Relaxed surfaces of ScPd5Sn (P4/mmm)

Miller indices refer to the conventional cell with roughly a = 4.0 Å, c = 7.5 Å. A slab's termination, or an adsorbate's site, needn't be the most stable one. Unless it was free, the lattice is the bulk crystal's, which may come from another functional.

A (001) slab (20 Pd, 4 Sc and 4 Sn atoms), relaxed in r2SCAN:
28
Lattice="5.6859 0 0 0 5.6859 0 0 0 29.7165" pbc="T T F"
Sn 2.843 0 7.673
Pd 1.354 1.489 9.221
Pd 4.332 1.489 9.221
Pd 1.354 4.197 9.221
Pd 4.332 4.197 9.221
Sc 0 0 11.145
Pd 2.843 0 11.09
Sc 2.843 2.843 11.145
Pd 0 2.843 11.217
Pd 1.434 1.409 13.123
Pd 4.252 1.409 13.123
Pd 1.434 4.277 13.123
Pd 4.252 4.277 13.123
Sn 0 2.843 14.831
Sn 2.843 0 14.885
Pd 1.409 1.434 16.594
Pd 4.277 1.434 16.594
Pd 1.409 4.252 16.594
Pd 4.277 4.252 16.594
Pd 2.843 0 18.5
Sc 0 0 18.572
Pd 0 2.843 18.626
Sc 2.843 2.843 18.572
Pd 1.489 1.354 20.496
Pd 4.197 1.354 20.496
Pd 1.489 4.332 20.496
Pd 4.197 4.332 20.496
Sn 0 2.843 22.044

A (001) slab (10 Pd, 2 Sc and 2 Sn atoms), relaxed in r2SCAN with the first 7 atoms held:
14
Lattice="4.0205 0 0 0 4.0205 0 0 0 27.9699" pbc="T T F"
Sc 0 0 11.154
Pd 2.01 2.01 11.154
Pd 2.01 0 13.112
Pd 0 2.01 13.112
Sn 2.01 2.01 14.858
Pd 2.01 0 16.605
Pd 0 2.01 16.605
Sn 2.01 2.01 7.439
Pd 2.01 0 9.177
Pd 0 2.01 9.177
Sc 0 0 18.594
Pd 2.01 2.01 18.568
Pd 2.01 0 20.465
Pd 0 2.01 20.465

A (112) slab (25 Pd, 5 Sc and 5 Sn atoms), relaxed in r2SCAN:
35
Lattice="5.6859 0 0 0 9.3387 0 0 0 24.0495" pbc="T T F"
Sn 0 1.172 7.444
Pd 1.446 3.49 7.477
Pd 4.24 3.49 7.477
Pd 2.843 5.86 7.587
Pd 1.402 8.259 7.613
Pd 4.284 8.259 7.613
Sc 0 5.868 7.656
Pd 1.414 1.715 9.678
Pd 4.272 1.715 9.678
Sn 2.843 8.834 9.739
Pd 0 4.131 9.775
Sc 2.843 4.126 9.782
Pd 1.426 6.561 9.866
Pd 4.26 6.561 9.866
Pd 1.418 0.009 11.943
Pd 4.268 0.009 11.943
Sc 0 2.415 12.025
Pd 2.843 2.415 12.025
Sn 0 7.084 12.025
Pd 1.418 4.821 12.107
Pd 4.268 4.821 12.107
Pd 1.426 7.607 14.184
Pd 4.26 7.607 14.184
Pd 0 0.699 14.274
Sc 2.843 0.704 14.268
Sn 2.843 5.334 14.311
Pd 1.414 3.115 14.372
Pd 4.272 3.115 14.372
Pd 1.402 5.91 16.436
Pd 4.284 5.91 16.436
Sc 0 8.301 16.394
Pd 2.843 8.309 16.463
Pd 1.446 1.34 16.572
Pd 4.24 1.34 16.572
Sn 0 3.658 16.605

A (113) slab (60 Pd, 12 Sc and 12 Sn atoms), relaxed in r2SCAN:
84
Lattice="11.3718 0 0 2.843 11.2971 0 0 0 26.0859" pbc="T T F"
Sn 11.379 0.405 7.493
Pd 1.478 2.593 7.921
Pd 9.9 2.59 7.917
Pd 4.28 2.591 7.988
Pd 7.088 2.593 7.982
Pd 2.845 4.879 8.466
Pd 8.528 4.867 8.465
Sc 5.684 4.846 8.587
Sc 11.374 4.853 8.56
Pd 4.287 7.205 8.944
Pd 7.09 7.187 8.936
Pd 9.966 7.178 8.921
Pd 12.772 7.194 8.933
Sn 5.727 9.43 9.195
Sn 11.331 9.425 9.192
Pd 1.448 0.322 9.685
Pd 9.93 0.318 9.679
Pd 4.303 0.373 9.696
Pd 7.074 0.374 9.689
Sc 2.862 2.704 10.304
Pd 5.689 2.706 10.327
Sc 8.513 2.697 10.3
Pd 11.37 2.676 10.278
Pd 1.429 5.078 10.835
Pd 9.939 5.073 10.833
Pd 4.25 5.096 10.864
Pd 7.13 5.092 10.862
Sn 2.84 7.343 11.128
Sn 8.534 7.352 11.121
Pd 4.277 9.525 11.513
Pd 7.099 9.533 11.525
Pd 9.962 9.533 11.518
Pd 12.779 9.524 11.505
Sc 5.686 0.547 12.119
Sc 11.373 0.546 12.134
Pd 2.843 0.563 12.125
Pd 8.53 0.561 12.117
Pd 1.416 2.907 12.701
Pd 4.27 2.91 12.721
Pd 7.108 2.909 12.719
Pd 9.952 2.906 12.7
Sn 11.365 5.141 13.032
Sn 5.693 5.141 13.053
Pd 4.27 7.375 13.385
Pd 7.106 7.376 13.386
Pd 9.95 7.373 13.367
Pd 12.788 7.371 13.365
Pd 2.842 9.719 13.961
Sc 5.685 9.736 13.952
Pd 8.528 9.72 13.969
Sc 11.372 9.734 13.967
Pd 7.095 0.748 14.568
Pd 9.958 0.749 14.561
Pd 1.409 0.757 14.573
Pd 4.279 0.758 14.581
Sn 2.846 2.938 14.958
Sn 8.524 2.93 14.965
Pd 1.436 5.185 15.222
Pd 9.928 5.189 15.223
Pd 4.257 5.204 15.251
Pd 7.119 5.208 15.253
Sc 2.823 7.577 15.782
Pd 5.687 7.605 15.807
Sc 8.545 7.584 15.786
Pd 11.369 7.576 15.759
Pd 9.984 9.908 16.397
Pd 12.755 9.909 16.39
Pd 4.237 9.96 16.401
Pd 7.128 9.964 16.407
Sn 5.727 0.857 16.894
Sn 11.331 0.851 16.891
Pd 1.398 3.076 17.142
Pd 9.968 3.094 17.15
Pd 4.286 3.087 17.153
Pd 7.092 3.104 17.165
Sc 5.684 5.428 17.525
Sc 11.374 5.435 17.499
Pd 2.841 5.403 17.62
Pd 8.53 5.415 17.621
Pd 9.97 7.689 18.104
Pd 12.777 7.691 18.098
Pd 4.208 7.688 18.164
Pd 7.158 7.691 18.169
Sn 5.679 9.876 18.593

A (101) slab (40 Pd, 8 Sc and 8 Sn atoms), relaxed in r2SCAN:
56
Lattice="8.0411 0 0 0 8.4289 0 0 0 29.0347" pbc="T T F"
Pd 2.01 7.579 7.669
Pd 2.01 4.959 8.32
Pd 6.031 5.015 8.356
Pd 4.029 0.798 8.543
Pd 8.033 0.798 8.543
Sn 2.01 2.376 9.022
Sn 6.031 2.382 9.063
Sc 0.042 6.559 9.345
Sc 3.979 6.559 9.345
Pd -0.001 3.843 9.999
Pd 4.021 3.843 9.999
Pd 6.031 8.22 10.125
Pd 2.01 8.327 10.239
Pd 2.01 5.55 11.019
Pd 6.031 5.556 11.014
Pd 2.01 2.834 11.743
Pd 6.031 2.863 11.769
Pd 0.002 7.285 11.959
Pd 4.019 7.285 11.959
Sn 6.031 0.392 12.738
Sc 0.003 4.567 12.746
Sc 4.018 4.567 12.746
Sn 2.01 0.39 12.801
Pd 4.026 1.92 13.58
Pd 8.036 1.92 13.58
Pd 2.01 6.302 13.694
Pd 6.031 6.303 13.672
Pd 2.01 3.628 14.509
Pd 6.031 3.641 14.526
Pd 6.031 0.967 15.34
Pd 2.01 0.966 15.362
Pd 0.005 5.349 15.455
Pd 4.015 5.349 15.455
Sn 6.031 6.879 16.233
Sc 4.023 2.702 16.289
Sc 8.038 2.702 16.289
Sn 2.01 6.876 16.296
Pd 4.022 8.412 17.076
Pd 8.039 8.412 17.076
Pd 2.01 4.406 17.266
Pd 6.031 4.434 17.292
Pd 2.01 1.713 18.02
Pd 6.031 1.719 18.016
Pd 6.031 7.371 18.796
Pd 2.01 7.478 18.91
Pd 0.001 3.426 19.036
Pd 4.02 3.426 19.036
Sc 4.062 0.71 19.689
Sc 7.999 0.71 19.689
Sn 2.01 4.887 19.972
Sn 6.031 4.893 20.013
Pd 0.008 6.471 20.492
Pd 4.012 6.471 20.492
Pd 2.01 2.254 20.679
Pd 6.031 2.31 20.715
Pd 6.031 8.119 21.366
